Relaxed structures: R-3m KBiS2(10-14) on R-3m TlBiS2(10-14)

1 cell of KBiS2(10-14) on 1 of TlBiS2(10-14), with [1-210] along [1-210]; the film is strained by −0.1% and −0.2% in the plane and +0.2% along its normal. The learned potential PET-MAD placed the film on the substrate, for up to three pairs of terminations. DFT then relaxed up to 6 Å on each side of the interface, with the rest of the substrate held and the rest of the film rigid, and the same atoms of each slab alone.

The interface (15 Bi, 7 K, 30 S and 8 Tl atoms), relaxed in r2SCAN+rVV10:
60
Lattice="4.1005 0 0 0 8.7439 0 0 0 56" pbc="T T F"
Tl 2.053 3.996 6.893
S 4.098 6.498 7.104
Bi 2.046 8.302 7.214
S 4.097 1.662 7.277
S 2.055 8.417 9.808
Bi 0.005 1.71 9.95
S 2.057 3.604 10.129
Tl 0.007 6.008 10.075
S 0 1.541 12.919
Bi 2.05 3.501 13.064
Tl 2.05 7.873 13.064
S 0 5.462 13.209
S 2.05 3.464 15.904
Tl 0 1.052 16.05
Bi 0 5.424 16.05
S 2.05 7.385 16.195
S 0 5.387 18.89
Tl 2.05 2.975 19.035
Bi 2.05 7.347 19.035
S 0 0.564 19.18
S 2.05 7.31 21.875
Bi 0 0.526 22.02
Tl 0 4.898 22.02
S 2.05 2.487 22.166
S 4.098 0.495 24.851
Bi 2.048 2.446 25
Tl 2.048 6.808 25.004
S 4.098 4.402 25.157
S 2.046 2.426 27.841
Bi 4.095 4.363 27.995
Tl 4.096 8.703 27.962
S 2.045 6.332 28.142
S 4.094 4.327 30.837
K 2.044 1.892 30.936
Bi 2.043 6.287 30.989
S 4.093 8.251 31.128
S 2.042 6.263 33.831
K 4.092 3.85 33.965
Bi 4.092 8.228 33.965
S 2.042 1.447 34.105
S 4.091 8.192 36.811
Bi 2.04 1.417 36.957
K 2.041 5.792 36.958
S 4.092 3.388 37.106
S 2.041 1.375 39.808
Bi 4.091 3.344 39.954
K 4.091 7.718 39.956
S 2.041 5.314 40.103
S 4.091 3.301 42.805
K 2.041 0.901 42.953
Bi 2.04 5.27 42.951
S 4.092 7.241 43.1
K 4.097 2.848 45.942
S 2.045 5.221 45.853
Bi 4.094 7.11 46.075
S 2.045 0.442 46.196
S 4.093 7.129 48.75
Bi 2.039 0.511 48.806
S 4.093 2.321 48.993
K 2.047 4.751 49.101

The strained slab of R-3m KBiS2(10-14) alone (7 Bi, 7 K and 14 S atoms), relaxed in r2SCAN+rVV10:
28
Lattice="4.1005 0 0 0 8.7439 0 0 0 32" pbc="T T F"
K 2.042 1.954 6.868
S 4.09 4.399 6.972
Bi 2.033 6.215 7.17
S 4.092 8.322 7.219
S 2.038 6.279 9.78
Bi 4.089 8.353 9.902
K 4.089 3.876 10.018
S 2.039 1.496 10.101
S 4.089 8.219 12.859
Bi 2.038 1.444 13.005
K 2.038 5.818 13.007
S 4.089 3.414 13.154
S 2.039 1.401 15.856
Bi 4.088 3.37 16.002
K 4.089 7.745 16.004
S 2.039 5.341 16.151
S 4.089 3.328 18.853
K 2.038 0.927 19.001
Bi 2.038 5.296 19
S 4.089 7.267 19.149
S 2.042 5.247 21.901
K 4.094 2.875 21.99
Bi 4.092 7.136 22.123
S 2.043 0.468 22.244
S 4.091 7.155 24.798
Bi 2.036 0.537 24.855
S 4.09 2.347 25.041
K 2.044 4.777 25.149
